Relaxed structures: Fm-3m Ag(100) on Pnma ThS2(100)

9 cells of Ag(100) on 2 of ThS2(100), with [01-1] along [010]; the film is strained by −0.4% and −1.0% in the plane and +1.0% along its normal. The learned potential PET-MAD placed the film on the substrate, for up to three pairs of terminations. DFT then relaxed up to 6 Å on each side of the interface, with the rest of the substrate held and the rest of the film rigid, and the same atoms of each slab alone.

The interface (Ag54S56Th28), relaxed in r2SCAN+rVV10:
138
Lattice="8.5707 0 0 0 8.6242 0 0 0 50.4" pbc="T T F"
S 1.071 6.883 6.623
S 5.356 6.883 6.623
S 3.212 4.222 7.147
S 7.497 4.222 7.147
Th 3.212 7.221 8.22
Th 7.498 7.221 8.22
Th 1.069 3.412 8.555
Th 5.354 3.412 8.555
S 1.073 0.678 8.814
S 5.358 0.678 8.814
S 1.069 5.776 9.995
S 5.355 5.776 9.995
S 3.212 2.836 10.5
S 7.497 2.836 10.5
S 3.215 8.03 11.054
S 7.5 8.03 11.054
Th 1.072 1.033 11.879
Th 5.358 1.033 11.879
Th 3.214 5.377 12.048
Th 7.499 5.377 12.048
S 1.071 3.708 12.744
S 5.357 3.708 12.744
S 1.071 7.197 13.55
S 5.357 7.197 13.55
S 3.214 1.428 13.969
S 7.499 1.428 13.969
S 3.214 4.916 14.776
S 7.499 4.916 14.776
Th 1.071 3.29 15.571
Th 5.357 3.29 15.571
Th 3.214 7.602 15.583
Th 7.499 7.602 15.583
S 1.071 0.604 16.378
S 5.357 0.604 16.378
S 1.071 5.74 17.185
S 5.357 5.74 17.185
S 3.214 2.884 17.604
S 7.499 2.884 17.604
S 3.214 8.02 18.41
S 7.499 8.02 18.41
Th 1.071 1.022 19.206
Th 5.357 1.022 19.206
Th 3.214 5.334 19.217
Th 7.499 5.334 19.217
S 1.071 3.708 20.013
S 5.357 3.708 20.013
S 1.071 7.197 20.82
S 5.357 7.197 20.82
S 3.214 1.428 21.238
S 7.499 1.428 21.238
S 3.214 4.916 22.045
S 7.499 4.916 22.045
Th 1.071 3.29 22.84
Th 5.357 3.29 22.84
Th 3.214 7.602 22.852
Th 7.499 7.602 22.852
S 1.071 0.604 23.648
S 5.357 0.604 23.648
S 1.071 5.74 24.454
S 5.357 5.74 24.454
S 3.214 2.884 24.873
S 7.499 2.884 24.873
S 3.214 8.02 25.68
S 7.499 8.02 25.68
Th 1.067 1.044 26.396
Th 5.362 1.043 26.395
Th 3.214 5.327 26.496
Th 7.5 5.346 26.524
S 1.067 3.707 27.327
S 5.362 3.707 27.326
S 1.05 7.174 28.017
S 5.379 7.174 28.017
S 7.5 1.422 28.519
S 3.215 1.45 28.514
S 3.215 4.938 29.499
S 7.5 4.963 29.531
Th 3.215 7.63 29.889
Th 7.501 7.654 29.999
Th 1.087 2.971 30.064
Th 5.344 2.971 30.061
S 1.13 0.179 31.193
S 5.301 0.179 31.193
S 7.5 2.751 31.733
S 3.218 2.913 31.886
Ag 1.804 7.21 33.511
Ag 4.653 7.209 33.51
Ag 1.777 4.407 33.587
Ag 4.679 4.405 33.588
Ag 7.514 4.453 33.589
Ag 7.514 7.202 33.587
Ag 1.792 1.435 33.689
Ag 4.667 1.435 33.688
Ag 7.515 1.368 33.789
Ag 0.384 5.78 35.626
Ag 3.229 5.8 35.607
Ag 6.074 5.78 35.625
Ag 0.382 2.928 35.661
Ag 3.23 2.916 35.677
Ag 6.077 2.927 35.661
Ag 0.392 8.623 35.689
Ag 3.23 8.621 35.65
Ag 6.067 8.622 35.689
Ag 1.806 1.462 37.724
Ag 4.654 1.462 37.723
Ag 7.515 1.47 37.721
Ag 1.808 4.348 37.715
Ag 4.651 4.348 37.715
Ag 7.515 4.343 37.704
Ag 1.803 7.202 37.719
Ag 4.656 7.202 37.719
Ag 7.515 7.2 37.717
Ag 0.373 0.024 39.787
Ag 3.23 0.024 39.787
Ag 6.087 0.024 39.787
Ag 0.373 2.899 39.787
Ag 3.23 2.899 39.787
Ag 6.087 2.899 39.787
Ag 0.373 5.774 39.787
Ag 3.23 5.774 39.787
Ag 6.087 5.774 39.787
Ag 1.799 1.46 41.856
Ag 4.656 1.46 41.856
Ag 7.513 1.46 41.856
Ag 1.799 4.335 41.856
Ag 4.656 4.335 41.856
Ag 7.513 4.335 41.856
Ag 1.799 7.209 41.856
Ag 4.656 7.209 41.856
Ag 7.513 7.209 41.856
Ag 0.37 0.024 43.885
Ag 3.227 0.024 43.885
Ag 6.084 0.024 43.885
Ag 0.37 2.899 43.885
Ag 3.227 2.899 43.885
Ag 6.084 2.899 43.885
Ag 0.37 5.774 43.885
Ag 3.227 5.774 43.885
Ag 6.084 5.774 43.885

The strained slab of Fm-3m Ag(100) alone (Ag54), relaxed in r2SCAN+rVV10:
54
Lattice="8.5707 0 0 0 8.6242 0 0 0 24" pbc="T T F"
Ag 1.805 1.417 6.896
Ag 4.662 1.417 6.896
Ag 7.519 1.417 6.896
Ag 1.805 4.291 6.896
Ag 4.662 4.291 6.896
Ag 7.519 4.291 6.896
Ag 1.805 7.166 6.896
Ag 4.662 7.166 6.896
Ag 7.519 7.166 6.896
Ag 0.377 2.854 8.901
Ag 3.234 2.854 8.901
Ag 6.09 2.854 8.901
Ag 0.377 5.728 8.901
Ag 3.234 5.728 8.901
Ag 6.09 5.728 8.901
Ag 0.377 8.603 8.901
Ag 3.234 8.603 8.901
Ag 6.09 8.603 8.901
Ag 1.806 1.416 10.953
Ag 4.662 1.416 10.953
Ag 7.519 1.416 10.953
Ag 1.806 4.291 10.953
Ag 4.662 4.291 10.953
Ag 7.519 4.291 10.953
Ag 1.806 7.166 10.953
Ag 4.662 7.166 10.953
Ag 7.519 7.166 10.953
Ag 0.378 2.854 13.031
Ag 3.235 2.854 13.031
Ag 6.092 2.854 13.031
Ag 0.378 5.728 13.031
Ag 3.235 5.728 13.031
Ag 6.092 5.728 13.031
Ag 0.378 8.603 13.031
Ag 3.235 8.603 13.031
Ag 6.092 8.603 13.031
Ag 1.804 1.414 15.1
Ag 4.661 1.414 15.1
Ag 7.518 1.414 15.1
Ag 1.804 4.289 15.1
Ag 4.661 4.289 15.1
Ag 7.518 4.289 15.1
Ag 1.804 7.164 15.1
Ag 4.661 7.164 15.1
Ag 7.518 7.164 15.1
Ag 0.375 2.854 17.129
Ag 3.232 2.854 17.129
Ag 6.089 2.854 17.129
Ag 0.375 5.728 17.129
Ag 3.232 5.728 17.129
Ag 6.089 5.728 17.129
Ag 0.375 8.603 17.129
Ag 3.232 8.603 17.129
Ag 6.089 8.603 17.129
